Relaxed crystal structures

Tl2HgSe2 (I4/mmm), relaxed in r2SCAN+rVV10:
{"group": "I4/mmm", "cell": {"a": 4.652, "c": 15.015}, "sites": [["Hg", "2a", 0, 0, 0], ["Se", "4e", 0, 0, 0.1623], ["Tl", "4e", 0, 0, 0.366]]}

Tl2HgSe2 (Cmc21), relaxed in r2SCAN+rVV10:
{"group": "Cmc2_1", "cell": {"a": 4.41, "b": 16.457, "c": 8.409}, "sites": [["Tl", "4a", 0, 0.0635, 0], ["Tl", "4a", 0, 0.1868, 0.3241], ["Hg", "4a", 0, 0.4058, 0.1573], ["Se", "4a", 0, 0.1835, 0.693], ["Se", "4a", 0, 0.4565, 0.8386]]}

HgSnSe2 (P3m1), relaxed in r2SCAN+rVV10:
{"group": "P3m1", "cell": {"a": 4.253, "c": 7.235}, "sites": [["Sn", "1a", 0, 0, 0], ["Se", "1b", "1/3", "2/3", 0.8033], ["Se", "1c", "2/3", "1/3", 0.2824], ["Hg", "1b", "1/3", "2/3", 0.4382]]}

HgSn2Se3 (R3m), relaxed in r2SCAN+rVV10:
{"group": "R3m", "cell": {"a": 4.238, "c": 32.505}, "sites": [["Sn", "3a", 0, 0, 0], ["Sn", "3a", 0, 0, 0.7772], ["Hg", "3a", 0, 0, 0.5415], ["Se", "3a", 0, 0, 0.6226], ["Se", "3a", 0, 0, 0.1725], ["Se", "3a", 0, 0, 0.3977]]}

HgSn2Se3 (R3m), relaxed in HSEsol:
{"group": "R3m", "cell": {"a": 4.213, "c": 32.207}, "sites": [["Sn", "3a", 0, 0, 0], ["Sn", "3a", 0, 0, 0.7771], ["Hg", "3a", 0, 0, 0.5413], ["Se", "3a", 0, 0, 0.6227], ["Se", "3a", 0, 0, 0.1737], ["Se", "3a", 0, 0, 0.3979]]}

Pb2HgSe3 (R3m), relaxed in r2SCAN+rVV10:
{"group": "R3m", "cell": {"a": 4.318, "c": 32.923}, "sites": [["Pb", "3a", 0, 0, 0], ["Pb", "3a", 0, 0, 0.7786], ["Hg", "3a", 0, 0, 0.5426], ["Se", "3a", 0, 0, 0.6218], ["Se", "3a", 0, 0, 0.1761], ["Se", "3a", 0, 0, 0.3981]]}

HgSnSe2 (P3m1), relaxed in r2SCAN+rVV10:
{"group": "P3m1", "cell": {"a": 4.267, "c": 14.399}, "sites": [["Sn", "1a", 0, 0, 0], ["Sn", "1c", "2/3", "1/3", 0.2484], ["Hg", "1b", "1/3", "2/3", 0.4675], ["Hg", "1c", "2/3", "1/3", 0.7171], ["Se", "1c", "2/3", "1/3", 0.9015], ["Se", "1a", 0, 0, 0.3895], ["Se", "1b", "1/3", "2/3", 0.1452], ["Se", "1b", "1/3", "2/3", 0.65]]}

HgSn2Se3 (C2/m), relaxed in r2SCAN+rVV10:
{"group": "C2/m", "cell": {"a": 7.336, "b": 4.251, "c": 10.291, "beta": 97.16}, "sites": [["Hg", "2a", 0, 0, 0], ["Sn", "4i", 0.3376, 0, 0.6712], ["Se", "2c", 0, 0, 0.5], ["Se", "4i", 0.2923, 0, 0.1675]]}

HgSn2Se3 (C2/c), relaxed in r2SCAN+rVV10:
{"group": "C2/c", "cell": {"a": 7.38, "b": 4.368, "c": 20.279, "beta": 94.75}, "sites": [["Hg", "4a", 0, 0, 0], ["Sn", "8f", 0.8283, 0.4247, 0.1646], ["Se", "8f", 0.1462, 0.3751, 0.0841], ["Se", "4e", 0, 0.8554, 0.25]]}
